Relaxed surfaces of IrOs (P4/mmm)

Miller indices refer to the conventional cell with roughly a = 2.7 Å, c = 3.8 Å. A slab's termination, or an adsorbate's site, needn't be the most stable one. Unless it was free, the lattice is the bulk crystal's, which may come from another functional.

A (101) slab (4 Ir and 4 Os atoms), relaxed in r2SCAN:
8
Lattice="2.7013 0 0 0 4.7154 0 0 0 21.0223" pbc="T T F"
Ir 0 0.036 7.246
Os 1.351 2.335 7.255
Os 1.351 0.831 9.35
Ir 0 3.195 9.433
Ir 0 1.594 11.59
Os 1.351 3.958 11.672
Ir 0 0.037 13.777
Os 1.351 2.454 13.767

A (101) slab with N added as an adsorbate (16 Ir, 1 N and 16 Os atoms), relaxed in r2SCAN with the first 16 atoms held:
33
Lattice="5.4025 4.7154 0 -5.4025 4.7154 0 0 0 21.0223" pbc="T T F"
Ir 0 0.036 5.996
Os -1.351 2.335 6.005
Os 1.351 2.335 6.005
Ir -2.701 4.752 5.996
Ir 0 4.752 5.996
Ir 2.701 4.752 5.996
Os -1.351 7.05 6.005
Os 1.351 7.05 6.005
Os -4.052 5.546 8.1
Os -1.351 5.546 8.1
Os 1.351 5.546 8.1
Os 4.052 5.546 8.1
Ir -2.701 3.195 8.183
Ir 0 3.195 8.183
Ir 2.701 3.195 8.183
Ir 0 7.91 8.183
Ir 0 1.596 10.296
Ir -2.722 6.307 10.349
Ir 0 6.319 10.337
Ir 2.722 6.307 10.349
Os -4.065 3.991 10.432
Os -1.338 3.951 10.419
Os 1.338 3.951 10.419
Os 4.065 3.991 10.432
Ir -2.659 4.74 12.525
Ir 2.659 4.74 12.524
Ir 0 4.828 12.511
Os -1.365 7.157 12.521
Os 1.365 7.157 12.521
Os -1.43 2.458 12.567
Os 1.43 2.458 12.567
Ir 0 9.404 12.602
N 0 1.707 13.618

A (101) slab with N added as an adsorbate (16 Ir, 1 N and 16 Os atoms), relaxed in r2SCAN with the first 16 atoms held:
33
Lattice="5.4025 4.7154 0 -5.4025 4.7154 0 0 0 21.0223" pbc="T T F"
Ir 0 0.036 5.996
Os -1.351 2.335 6.005
Os 1.351 2.335 6.005
Ir -2.701 4.752 5.996
Ir 0 4.752 5.996
Ir 2.701 4.752 5.996
Os -1.351 7.05 6.005
Os 1.351 7.05 6.005
Os -4.052 5.546 8.1
Os -1.351 5.546 8.1
Os 1.351 5.546 8.1
Os 4.052 5.546 8.1
Ir -2.701 3.195 8.183
Ir 0 3.195 8.183
Ir 2.701 3.195 8.183
Ir 0 7.91 8.183
Ir -0.002 1.595 10.323
Ir -2.701 6.294 10.343
Ir 0.002 6.311 10.323
Ir 2.701 6.322 10.321
Os -4.05 3.964 10.408
Os -1.352 3.964 10.408
Os 1.343 3.978 10.418
Os 4.06 3.978 10.418
Ir -0.05 0.11 12.518
Os 1.312 2.455 12.504
Ir 2.701 4.713 12.516
Ir 0.05 4.825 12.518
Os -1.312 7.17 12.504
Os -1.261 2.449 12.603
Ir -2.701 4.885 12.613
Os 1.261 7.164 12.603
N -2.701 3.131 13.671

A (101) slab with O added as an adsorbate (16 Ir, 1 O and 16 Os atoms), relaxed in r2SCAN with the first 16 atoms held:
33
Lattice="5.4025 4.7154 0 -5.4025 4.7154 0 0 0 21.0223" pbc="T T F"
Ir 0 0.036 5.996
Os -1.351 2.335 6.005
Os 1.351 2.335 6.005
Ir -2.701 4.752 5.996
Ir 0 4.752 5.996
Ir 2.701 4.752 5.996
Os -1.351 7.05 6.005
Os 1.351 7.05 6.005
Os -4.052 5.546 8.1
Os -1.351 5.546 8.1
Os 1.351 5.546 8.1
Os 4.052 5.546 8.1
Ir -2.701 3.195 8.183
Ir 0 3.195 8.183
Ir 2.701 3.195 8.183
Ir 0 7.91 8.183
Ir 0 1.59 10.302
Ir -2.72 6.303 10.346
Ir 0 6.317 10.331
Ir 2.721 6.303 10.346
Os -1.333 3.947 10.42
Os 1.333 3.946 10.42
Os -4.067 3.984 10.423
Os 4.067 3.984 10.423
Ir -2.665 4.741 12.522
Ir 2.664 4.741 12.522
Ir 0 4.811 12.515
Os -1.382 7.16 12.513
Os 1.382 7.16 12.513
Os -1.442 2.465 12.571
Os 1.442 2.464 12.571
Ir 0 9.39 12.597
O 0 1.711 13.724

A (101) slab with O added as an adsorbate (16 Ir, 1 O and 16 Os atoms), relaxed in r2SCAN with the first 16 atoms held:
33
Lattice="5.4025 4.7154 0 -5.4025 4.7154 0 0 0 21.0223" pbc="T T F"
Ir 0 0.036 5.996
Os -1.351 2.335 6.005
Os 1.351 2.335 6.005
Ir -2.701 4.752 5.996
Ir 0 4.752 5.996
Ir 2.701 4.752 5.996
Os -1.351 7.05 6.005
Os 1.351 7.05 6.005
Os -4.052 5.546 8.1
Os -1.351 5.546 8.1
Os 1.351 5.546 8.1
Os 4.052 5.546 8.1
Ir -2.701 3.195 8.183
Ir 0 3.195 8.183
Ir 2.701 3.195 8.183
Ir 0 7.91 8.183
Ir -2.701 6.307 10.321
Ir 0 6.313 10.333
Ir 2.701 6.307 10.321
Ir 0 1.574 10.351
Os -4.053 3.951 10.413
Os -1.354 3.965 10.422
Os 1.354 3.965 10.422
Os 4.053 3.951 10.413
Os -1.4 2.457 12.505
Os 1.4 2.457 12.505
Ir 0 4.703 12.524
Ir -2.654 4.814 12.524
Ir 2.654 4.814 12.524
Ir 0 0.082 12.571
Os -1.403 7.177 12.593
Os 1.403 7.177 12.593
O 0 7.836 13.876
